Relaxed structures: P42/m La2Pd2O5(110) on P63/mmc WSe2(0001)

1 cell of La2Pd2O5(110) on 6 of WSe2(0001), with [001] along [1-100]; the film is strained by +4.8% and +1.8% in the plane and −2.8% along its normal. The learned potential PET-MAD placed the film on the substrate, for up to three pairs of terminations. DFT then relaxed up to 6 Å on each side of the interface, with the rest of the substrate held and the rest of the film rigid, and the same atoms of each slab alone.

The interface (20 La, 50 O, 20 Pd, 48 Se and 24 W atoms), relaxed in r2SCAN+rVV10:
162
Lattice="0 5.7146 0 -9.8979 0 0 0 0 60.48" pbc="T T F"
Se -8.242 0.946 6.608
Se -4.942 0.946 6.608
Se -1.643 0.946 6.608
Se -9.892 3.803 6.608
Se -6.592 3.803 6.608
Se -3.293 3.803 6.608
W -9.894 1.898 8.272
W -6.595 1.898 8.272
W -3.296 1.898 8.272
W -8.245 4.755 8.272
W -4.945 4.755 8.272
W -1.646 4.755 8.272
Se -8.245 0.945 9.932
Se -4.945 0.945 9.932
Se -1.646 0.945 9.932
Se -9.894 3.803 9.932
Se -6.595 3.803 9.932
Se -3.296 3.803 9.932
Se -6.599 1.905 13.248
Se -3.299 1.905 13.248
Se 0 1.905 13.248
Se -8.248 4.762 13.248
Se -4.949 4.762 13.248
Se -1.65 4.762 13.248
W -8.248 0.952 14.915
W -4.949 0.952 14.915
W -1.65 0.952 14.915
W -6.599 3.81 14.915
W -3.299 3.81 14.915
W 0 3.81 14.915
Se -6.599 1.905 16.581
Se -3.299 1.905 16.581
Se 0 1.905 16.581
Se -8.248 4.762 16.581
Se -4.949 4.762 16.581
Se -1.65 4.762 16.581
Se -8.248 0.952 19.79
Se -4.949 0.952 19.79
Se -1.65 0.952 19.79
Se -6.599 3.81 19.79
Se -3.299 3.81 19.79
Se 0 3.81 19.79
W -6.599 1.905 21.456
W -3.299 1.905 21.456
W 0 1.905 21.456
W -8.248 4.762 21.456
W -4.949 4.762 21.456
W -1.65 4.762 21.456
Se -8.248 0.952 23.123
Se -4.949 0.952 23.123
Se -1.65 0.952 23.123
Se -6.599 3.81 23.123
Se -3.299 3.81 23.123
Se 0 3.81 23.123
Se -9.878 0.005 26.406
Se -4.936 2.849 26.38
Se -8.228 2.857 26.417
Se -1.637 2.854 26.417
Se -6.579 5.702 26.388
Se -3.29 5.703 26.407
W -9.88 1.896 28.075
W -6.554 1.883 28.057
W -3.316 1.898 28.061
W -4.946 4.736 28.068
W -8.221 4.781 28.069
W -1.628 4.774 28.067
Se -8.188 2.862 29.709
Se -1.673 2.861 29.706
Se -6.571 5.708 29.743
Se -3.3 5.706 29.73
Se -4.944 2.841 29.756
Se -9.876 5.708 29.758
O -5.154 1.068 32.284
O -5.155 4.122 32.305
La -0.012 2.571 32.445
Pd -6.647 5.444 32.683
O -8.153 1.142 33.09
O -8.153 4.022 33.095
La -3.35 5.444 33.232
Pd -4.84 2.586 33.557
O -1.234 1.16 33.769
O -1.228 3.996 33.765
Pd -7.57 2.58 34.413
La -9.378 5.436 34.686
O -4.253 1.171 34.938
O -4.25 3.99 34.945
Pd -5.711 5.436 35.315
La -2.012 2.584 35.61
O -7.154 1.1 35.785
O -7.153 4.056 35.787
O -0.229 1.123 36.685
O -0.226 4.043 36.693
La -5.381 2.576 36.798
Pd -1.632 5.442 37.209
O -3.073 1.197 37.583
O -3.072 3.991 37.591
La -7.903 5.426 37.829
Pd -9.667 2.578 38.083
O -6.107 1.135 38.525
O -6.106 4.015 38.525
Pd -2.539 2.583 38.964
La -4.316 5.442 39.22
O -9.142 1.168 39.458
O -9.137 3.961 39.468
Pd -0.682 5.431 39.841
O -2.122 1.1 40.336
La -6.882 2.581 40.259
O -2.133 4.062 40.34
O -5.128 1.097 41.303
O -5.138 4.062 41.308
La -0.382 2.574 41.383
Pd -6.581 5.442 41.801
O -8.022 1.197 42.175
O -8.021 3.991 42.183
La -2.954 5.426 42.421
Pd -4.718 2.578 42.675
O -1.158 1.135 43.117
O -1.157 4.015 43.117
Pd -7.488 2.583 43.556
La -9.264 5.442 43.812
O -4.193 1.168 44.05
O -4.188 3.961 44.06
Pd -5.631 5.431 44.433
O -7.071 1.1 44.928
La -1.933 2.581 44.851
O -7.082 4.062 44.932
O -0.179 1.097 45.895
O -0.189 4.062 45.9
La -5.331 2.574 45.975
Pd -1.632 5.442 46.393
O -3.073 1.197 46.767
O -3.072 3.991 46.775
La -7.903 5.426 47.014
Pd -9.667 2.578 47.267
O -6.107 1.135 47.709
O -6.106 4.015 47.709
Pd -2.539 2.583 48.148
La -4.316 5.442 48.404
O -9.142 1.168 48.642
O -9.137 3.961 48.652
Pd -0.682 5.431 49.025
La -6.857 2.574 49.411
O -2.081 1.122 49.543
O -2.079 4.031 49.547
O -5.059 1.103 50.445
O -5.056 4.041 50.445
La -0.329 2.579 50.623
Pd -6.51 5.428 50.874
O -7.961 1.156 51.273
O -7.969 3.99 51.272
La -2.865 5.43 51.545
Pd -4.634 2.571 51.813
O -1.15 1.171 52.526
O -1.15 3.975 52.521
Pd -7.372 2.575 52.649
La -8.82 5.434 53.004
O -4.097 1.124 53.169
O -4.095 4.019 53.167
Pd -5.626 5.43 53.536
La -2.398 2.572 53.804
O -7.076 1.058 53.919
O -7.079 4.093 53.917

The strained slab of P42/m La2Pd2O5(110) alone (20 La, 50 O and 20 Pd atoms), relaxed in r2SCAN+rVV10:
90
Lattice="0 5.7146 0 -9.8979 0 0 0 0 35.84" pbc="T T F"
O -5.127 1.045 7.107
O -5.126 4.108 7.108
La -9.859 2.578 7.232
Pd -6.612 5.433 7.473
O -8.14 1.14 7.864
O -8.139 4.013 7.867
La -3.4 5.434 8.043
Pd -4.833 2.575 8.378
O -1.178 1.175 8.524
O -1.177 3.984 8.524
Pd -7.571 2.575 9.207
La -9.34 5.437 9.475
O -4.244 1.163 9.766
O -4.243 3.986 9.767
Pd -5.71 5.431 10.135
La -1.994 2.58 10.397
O -7.162 1.097 10.587
O -7.161 4.05 10.588
O -0.223 1.121 11.478
O -0.221 4.038 11.486
La -5.374 2.572 11.596
Pd -1.623 5.438 12.008
O -3.064 1.193 12.382
O -3.063 3.987 12.389
La -7.894 5.422 12.628
Pd -9.658 2.574 12.881
O -6.098 1.131 13.323
O -6.097 4.011 13.323
Pd -2.529 2.579 13.762
La -4.306 5.438 14.018
O -9.133 1.164 14.256
O -9.127 3.957 14.267
Pd -0.673 5.427 14.639
O -2.112 1.096 15.135
La -6.872 2.577 15.058
O -2.123 4.058 15.139
O -5.119 1.093 16.101
O -5.128 4.058 16.107
La -0.373 2.57 16.182
Pd -6.572 5.438 16.6
O -8.013 1.193 16.974
O -8.012 3.987 16.981
La -2.945 5.422 17.22
Pd -4.709 2.574 17.473
O -1.149 1.131 17.915
O -1.148 4.011 17.916
Pd -7.478 2.579 18.354
La -9.255 5.438 18.611
O -4.184 1.164 18.849
O -4.179 3.957 18.859
Pd -5.622 5.427 19.232
La -1.923 2.577 19.65
O -7.061 1.096 19.727
O -7.072 4.058 19.731
O -0.17 1.093 20.694
O -0.179 4.058 20.699
La -5.322 2.57 20.774
Pd -1.623 5.438 21.192
O -3.064 1.193 21.566
O -3.063 3.987 21.573
La -7.894 5.422 21.812
Pd -9.658 2.574 22.065
O -6.098 1.131 22.508
O -6.097 4.011 22.508
Pd -2.529 2.579 22.946
La -4.306 5.438 23.203
O -9.133 1.164 23.441
O -9.127 3.957 23.451
Pd -0.673 5.427 23.824
La -6.848 2.57 24.209
O -2.072 1.118 24.341
O -2.07 4.027 24.345
O -5.05 1.099 25.244
O -5.046 4.037 25.243
La -0.32 2.575 25.421
Pd -6.501 5.424 25.673
O -7.952 1.152 26.072
O -7.96 3.986 26.071
La -2.856 5.426 26.344
Pd -4.625 2.567 26.612
O -1.141 1.167 27.325
O -1.141 3.971 27.32
Pd -7.363 2.571 27.448
La -8.811 5.43 27.802
O -4.088 1.12 27.967
O -4.086 4.015 27.965
Pd -5.617 5.426 28.334
La -2.389 2.568 28.602
O -7.067 1.054 28.717
O -7.07 4.089 28.716

The interface (20 La, 50 O, 20 Pd, 48 Se and 24 W atoms), relaxed in r2SCAN+rVV10:
162
Lattice="0 5.7146 0 -9.8979 0 0 0 0 64" pbc="T T F"
Se -8.242 0.946 7.597
Se -4.942 0.946 7.597
Se -1.643 0.946 7.597
Se -9.892 3.803 7.597
Se -6.592 3.803 7.597
Se -3.293 3.803 7.597
W -9.894 1.898 9.26
W -6.595 1.898 9.26
W -3.296 1.898 9.26
W -8.245 4.755 9.26
W -4.945 4.755 9.26
W -1.646 4.755 9.26
Se -8.245 0.945 10.921
Se -4.945 0.945 10.921
Se -1.646 0.945 10.921
Se -9.894 3.803 10.921
Se -6.595 3.803 10.921
Se -3.296 3.803 10.921
Se -6.599 1.905 14.237
Se -3.299 1.905 14.237
Se 0 1.905 14.237
Se -8.248 4.762 14.237
Se -4.949 4.762 14.237
Se -1.65 4.762 14.237
W -8.248 0.952 15.903
W -4.949 0.952 15.903
W -1.65 0.952 15.903
W -6.599 3.81 15.903
W -3.299 3.81 15.903
W 0 3.81 15.903
Se -6.599 1.905 17.569
Se -3.299 1.905 17.569
Se 0 1.905 17.569
Se -8.248 4.762 17.569
Se -4.949 4.762 17.569
Se -1.65 4.762 17.569
Se -8.248 0.952 20.779
Se -4.949 0.952 20.779
Se -1.65 0.952 20.779
Se -6.599 3.81 20.779
Se -3.299 3.81 20.779
Se 0 3.81 20.779
W -6.599 1.905 22.445
W -3.299 1.905 22.445
W 0 1.905 22.445
W -8.248 4.762 22.445
W -4.949 4.762 22.445
W -1.65 4.762 22.445
Se -8.248 0.952 24.111
Se -4.949 0.952 24.111
Se -1.65 0.952 24.111
Se -6.599 3.81 24.111
Se -3.299 3.81 24.111
Se 0 3.81 24.111
Se -8.255 2.851 27.35
Se -4.943 2.852 27.348
Se -1.639 2.849 27.355
Se -6.602 5.71 27.358
Se -3.29 5.708 27.356
Se -0.002 5.709 27.357
W -9.895 1.896 29.029
W -6.603 1.915 29.011
W -3.288 1.906 29.017
W -8.261 4.747 29.018
W -1.64 4.746 29.023
W -4.943 4.754 29.012
Se -6.619 0.008 30.657
Se -3.279 0.002 30.67
Se -4.944 2.832 30.677
Se -1.645 2.848 30.703
Se -8.247 2.853 30.698
Se -0.002 5.704 30.699
La -5.002 4.805 33.339
O -3.224 0.514 33.943
O -3.225 3.379 33.926
Pd -4.582 1.946 34.465
O -6.007 3.372 34.849
O -6.007 0.523 34.854
La -1.167 1.943 35.068
Pd -2.802 4.801 35.342
O -9.342 0.599 35.685
O -9.339 3.286 35.685
La -7.58 1.941 36.294
Pd -5.561 4.803 36.263
O -2.296 0.498 36.701
O -2.294 3.388 36.699
Pd -3.737 1.945 37.076
La -9.86 4.798 37.342
O -5.137 0.557 37.594
O -5.136 3.335 37.593
O -8.124 0.565 38.461
O -8.122 3.318 38.469
La -3.34 4.804 38.606
Pd -9.556 1.939 38.979
O -1.099 0.47 39.353
O -1.099 3.39 39.361
La -5.93 1.956 39.6
Pd -7.693 4.804 39.853
O -4.134 0.532 40.295
O -4.133 3.366 40.295
Pd -0.565 4.798 40.734
La -2.342 1.939 40.99
O -7.168 0.499 41.228
O -7.163 3.42 41.238
Pd -8.607 1.95 41.611
La -4.908 4.801 42.03
O -0.148 0.567 42.106
O -0.159 3.32 42.111
O -3.155 0.57 43.073
O -3.164 3.319 43.079
La -8.307 4.808 43.154
Pd -4.607 1.939 43.572
O -6.048 0.47 43.946
O -6.048 3.39 43.953
La -0.981 1.956 44.192
Pd -2.744 4.804 44.445
O -9.083 0.532 44.887
O -9.082 3.366 44.888
Pd -5.514 4.798 45.326
La -7.291 1.939 45.583
O -2.219 0.499 45.82
O -2.214 3.42 45.831
Pd -3.658 1.95 46.203
La -9.857 4.801 46.622
O -5.097 0.567 46.699
O -5.108 3.32 46.703
O -8.104 0.57 47.665
O -8.113 3.319 47.671
La -3.358 4.808 47.746
Pd -9.556 1.939 48.164
O -1.099 0.47 48.538
O -1.099 3.39 48.545
La -5.93 1.956 48.784
Pd -7.693 4.804 49.037
O -4.134 0.532 49.479
O -4.133 3.366 49.48
Pd -0.565 4.798 49.918
La -2.342 1.939 50.175
O -7.168 0.499 50.413
O -7.163 3.42 50.423
Pd -8.607 1.95 50.796
La -4.929 4.808 51.171
O -0.145 0.572 51.292
O -0.143 3.323 51.298
O -3.11 0.557 52.209
O -3.106 3.348 52.207
La -8.325 4.807 52.418
Pd -4.516 1.954 52.7
O -5.953 0.503 53.067
O -5.957 3.403 53.067
La -0.719 1.954 53.472
Pd -2.698 4.811 53.548
O -8.855 0.61 54.056
O -8.857 3.298 54.059
Pd -5.472 4.81 54.434
La -7.144 1.952 54.664
O -2.288 0.516 54.99
O -2.286 3.391 54.987
Pd -3.699 1.954 55.382
O -5.069 0.511 55.87
O -5.07 3.394 55.868
La -3.347 4.807 56.462

The strained slab of P42/m La2Pd2O5(110) alone (20 La, 50 O and 20 Pd atoms), relaxed in r2SCAN+rVV10:
90
Lattice="0 5.7146 0 -9.8979 0 0 0 0 38.4" pbc="T T F"
La -4.969 4.8 7.623
O -3.23 0.501 8.216
O -3.229 3.387 8.217
Pd -4.583 1.944 8.738
O -5.998 0.508 9.108
O -5.997 3.381 9.11
La -1.161 1.942 9.418
Pd -2.806 4.802 9.645
O -9.335 0.597 10.006
O -9.332 3.283 10.007
Pd -5.563 4.803 10.544
La -7.574 1.939 10.617
O -2.311 0.494 11.011
O -2.309 3.396 11.012
Pd -3.754 1.946 11.377
La -9.856 4.797 11.678
O -5.155 0.557 11.884
O -5.154 3.337 11.885
O -8.126 0.568 12.768
O -8.124 3.314 12.776
La -3.352 4.804 12.918
Pd -9.565 1.939 13.289
O -1.108 0.469 13.663
O -1.107 3.39 13.67
La -5.938 1.956 13.909
Pd -7.702 4.804 14.162
O -4.142 0.532 14.604
O -4.141 3.366 14.605
Pd -0.574 4.798 15.043
La -2.35 1.939 15.3
O -7.177 0.499 15.537
O -7.172 3.42 15.548
Pd -8.615 1.95 15.921
La -4.917 4.801 16.339
O -0.156 0.567 16.416
O -0.168 3.319 16.42
O -3.163 0.57 17.383
O -3.172 3.319 17.388
La -8.315 4.807 17.463
Pd -4.616 1.939 17.881
O -6.057 0.469 18.255
O -6.056 3.39 18.262
La -0.989 1.956 18.501
Pd -2.753 4.804 18.755
O -9.091 0.532 19.197
O -9.09 3.366 19.197
Pd -5.522 4.798 19.636
La -7.299 1.939 19.892
O -2.228 0.499 20.13
O -2.223 3.42 20.14
Pd -3.666 1.95 20.513
La -9.866 4.801 20.931
O -5.106 0.567 21.008
O -5.117 3.319 21.012
O -8.112 0.57 21.975
O -8.121 3.319 21.98
La -3.366 4.807 22.055
Pd -9.565 1.939 22.473
O -1.108 0.469 22.847
O -1.107 3.39 22.855
La -5.938 1.956 23.093
Pd -7.702 4.804 23.347
O -4.142 0.532 23.789
O -4.141 3.366 23.789
Pd -0.574 4.798 24.228
La -2.35 1.939 24.484
O -7.177 0.499 24.722
O -7.172 3.42 24.732
Pd -8.615 1.95 25.105
La -4.937 4.807 25.48
O -0.153 0.571 25.601
O -0.152 3.323 25.608
O -3.119 0.557 26.518
O -3.114 3.348 26.517
La -8.334 4.807 26.728
Pd -4.524 1.954 27.009
O -5.961 0.503 27.376
O -5.965 3.403 27.377
La -0.727 1.953 27.782
Pd -2.707 4.81 27.857
O -8.864 0.61 28.366
O -8.866 3.298 28.368
Pd -5.481 4.81 28.743
La -7.153 1.951 28.973
O -2.297 0.515 29.3
O -2.295 3.391 29.296
Pd -3.708 1.954 29.692
O -5.078 0.511 30.179
O -5.079 3.394 30.177
La -3.355 4.807 30.772
